Relaxed surfaces of PdSnIn (F-43m)

Miller indices refer to the conventional cell with roughly a = 6.5 Å. A slab's termination, or an adsorbate's site, needn't be the most stable one. Unless it was free, the lattice is the bulk crystal's, which may come from another functional.

A (111) slab (3 In, 3 Pd and 3 Sn atoms), relaxed in RPBE with the first 5 atoms held:
9
Lattice="4.65 0 0 -2.325 4.027 0 0 0 23.8317" pbc="T T F"
Sn 2.325 1.342 6.023
Pd 0 0 6.919
In 0 2.685 7.787
Sn 0 0 9.717
Pd 0 2.685 10.666
In 2.325 1.342 11.643
Sn 0 2.685 13.546
Pd 2.325 1.342 14.432
In 0 0 15.429

A (111) slab with C added as an adsorbate (1 C, 9 In, 9 Pd and 9 Sn atoms), relaxed in RPBE with the first 15 atoms held:
28
Lattice="0 8.054 0 -6.9749 4.027 0 0 0 23.8317" pbc="T T F"
In 0 0 5.919
In -2.325 4.027 5.919
In -4.65 8.054 5.919
Pd -2.325 1.342 6.919
Pd -4.65 5.369 6.919
Pd 0 5.369 6.919
Sn -4.65 2.685 7.797
Sn 0 2.685 7.797
Sn -2.325 6.712 7.797
In -2.325 1.342 9.717
In -4.65 5.369 9.717
In 0 5.369 9.717
Pd -4.65 2.685 10.666
Pd 0 2.685 10.666
Pd -2.325 6.712 10.666
Sn -2.324 4.027 11.55
Sn -0.017 7.987 11.671
Sn -4.6 8.103 11.671
In -6.788 6.604 13.373
In -4.611 2.832 13.611
In -2.433 6.604 13.611
Pd -2.132 3.915 14.266
Pd -0.086 7.969 14.502
Pd -4.619 8.171 14.502
Sn -2.252 1.333 15.661
C -0.826 3.161 15.7
Sn -6.93 9.337 15.661
Sn -5.827 6.049 16.134

A (111) slab with C added as an adsorbate (1 C, 9 In, 9 Pd and 9 Sn atoms), relaxed in RPBE with the first 15 atoms held:
28
Lattice="0 8.054 0 -6.9749 4.027 0 0 0 23.8317" pbc="T T F"
In 0 0 5.919
In -2.325 4.027 5.919
In -4.65 8.054 5.919
Pd -2.325 1.342 6.919
Pd -4.65 5.369 6.919
Pd 0 5.369 6.919
Sn -4.65 2.685 7.797
Sn 0 2.685 7.797
Sn -2.325 6.712 7.797
In -2.325 1.342 9.717
In -4.65 5.369 9.717
In 0 5.369 9.717
Pd -4.65 2.685 10.666
Pd 0 2.685 10.666
Pd -2.325 6.712 10.666
Sn -2.314 4.033 11.522
Sn -4.653 8.046 11.644
Sn -0.008 8.055 11.644
In -0.005 2.63 13.537
In -2.375 6.734 13.537
In -4.763 10.673 13.511
Pd -2.196 4.102 14.269
Pd -4.678 7.96 14.471
Pd -0.095 8.076 14.471
Sn -6.963 9.403 15.39
C -3.586 3.299 15.489
Sn -4.802 5.132 15.755
Sn -2.607 9.383 15.755

A (111) slab with C added as an adsorbate (1 C, 9 In, 9 Pd and 9 Sn atoms), relaxed in RPBE with the first 15 atoms held:
28
Lattice="0 8.054 0 -6.9749 4.027 0 0 0 23.8317" pbc="T T F"
In 0 0 5.919
In -2.325 4.027 5.919
In -4.65 8.054 5.919
Pd -2.325 1.342 6.919
Pd -4.65 5.369 6.919
Pd 0 5.369 6.919
Sn -4.65 2.685 7.797
Sn 0 2.685 7.797
Sn -2.325 6.712 7.797
In -2.325 1.342 9.717
In -4.65 5.369 9.717
In 0 5.369 9.717
Pd -4.65 2.685 10.666
Pd 0 2.685 10.666
Pd -2.325 6.712 10.666
Sn -6.941 4.01 11.619
Sn -2.363 4.049 11.615
Sn -4.618 8.033 11.619
In -0.087 2.735 13.405
In -2.131 6.685 13.585
In -4.53 10.584 13.585
Pd -2.238 3.977 14.449
Pd -6.673 4.159 14.453
Pd -4.613 7.726 14.453
C -5.49 5.854 14.783
Sn -2.293 9.286 15.377
Sn -6.863 9.424 15.377
Sn -4.078 5.039 16.173

A (111) slab (9 In, 9 Pd and 9 Sn atoms), relaxed in RPBE with the first 15 atoms held:
27
Lattice="0 8.054 0 -6.9749 4.027 0 0 0 23.8317" pbc="T T F"
In 0 0 5.919
In -2.325 4.027 5.919
In -4.65 8.054 5.919
Pd -2.325 1.342 6.919
Pd -4.65 5.369 6.919
Pd 0 5.369 6.919
Sn -4.65 2.685 7.797
Sn 0 2.685 7.797
Sn -2.325 6.712 7.797
In -2.325 1.342 9.717
In -4.65 5.369 9.717
In 0 5.369 9.717
Pd -4.65 2.685 10.666
Pd 0 2.685 10.666
Pd -2.325 6.712 10.666
Sn -2.325 4.027 11.637
Sn -4.651 8.054 11.64
Sn -0.001 8.053 11.64
In -0.004 2.681 13.554
In -2.33 6.71 13.554
In -4.653 10.737 13.554
Pd -2.329 4.025 14.424
Pd -4.656 8.05 14.428
Pd -0.006 8.051 14.428
Sn -4.656 5.364 15.358
Sn -0.003 5.367 15.352
Sn -2.332 9.393 15.358

A (111) slab with CH3 added as an adsorbate (1 C, 3 H, 9 In, 9 Pd and 9 Sn atoms), relaxed in RPBE with the first 15 atoms held:
31
Lattice="0 8.054 0 -6.9749 4.027 0 0 0 23.8317" pbc="T T F"
In 0 0 5.919
In -2.325 4.027 5.919
In -4.65 8.054 5.919
Pd -2.325 1.342 6.919
Pd -4.65 5.369 6.919
Pd 0 5.369 6.919
Sn -4.65 2.685 7.797
Sn 0 2.685 7.797
Sn -2.325 6.712 7.797
In -2.325 1.342 9.717
In -4.65 5.369 9.717
In 0 5.369 9.717
Pd -4.65 2.685 10.666
Pd 0 2.685 10.666
Pd -2.325 6.712 10.666
Sn -6.972 4.028 11.588
Sn -2.328 4.029 11.586
Sn -4.65 8.05 11.588
In -4.648 2.683 13.557
In -6.973 6.71 13.557
In -2.323 6.711 13.557
Pd -2.314 4.021 14.38
Pd -0.006 8.048 14.383
Pd -4.648 8.062 14.383
Sn -2.323 1.341 15.334
Sn -4.647 5.368 15.282
Sn -6.973 9.395 15.334
C -4.631 5.359 17.502
H -4.628 4.318 17.848
H -3.729 5.876 17.848
H -5.528 5.876 17.864

A (111) slab with CH3 added as an adsorbate (1 C, 3 H, 9 In, 9 Pd and 9 Sn atoms), relaxed in RPBE with the first 15 atoms held:
31
Lattice="0 8.054 0 -6.9749 4.027 0 0 0 23.8317" pbc="T T F"
Sn -2.325 1.342 6.023
Sn -4.65 5.369 6.023
Sn 0 5.369 6.023
Pd 0 0 6.919
Pd -2.325 4.027 6.919
Pd -4.65 8.054 6.919
In -4.65 2.685 7.787
In 0 2.685 7.787
In -2.325 6.712 7.787
Sn 0 0 9.717
Sn -2.325 4.027 9.717
Sn -4.65 8.054 9.717
Pd -4.65 2.685 10.666
Pd 0 2.685 10.666
Pd -2.325 6.712 10.666
In -2.328 1.344 11.567
In -4.647 5.371 11.567
In 0 5.366 11.567
Sn 0 2.643 13.548
Sn -4.686 2.705 13.548
Sn -2.289 6.732 13.548
Pd -2.331 1.346 14.352
Pd -4.644 5.373 14.352
Pd 0 5.363 14.352
In -2.325 4.027 15.343
In -4.65 8.054 15.343
In 0 0 15.411
C 0 0 17.633
H 0 1.039 17.986
H -6.075 3.508 17.986
H -0.9 7.535 17.986
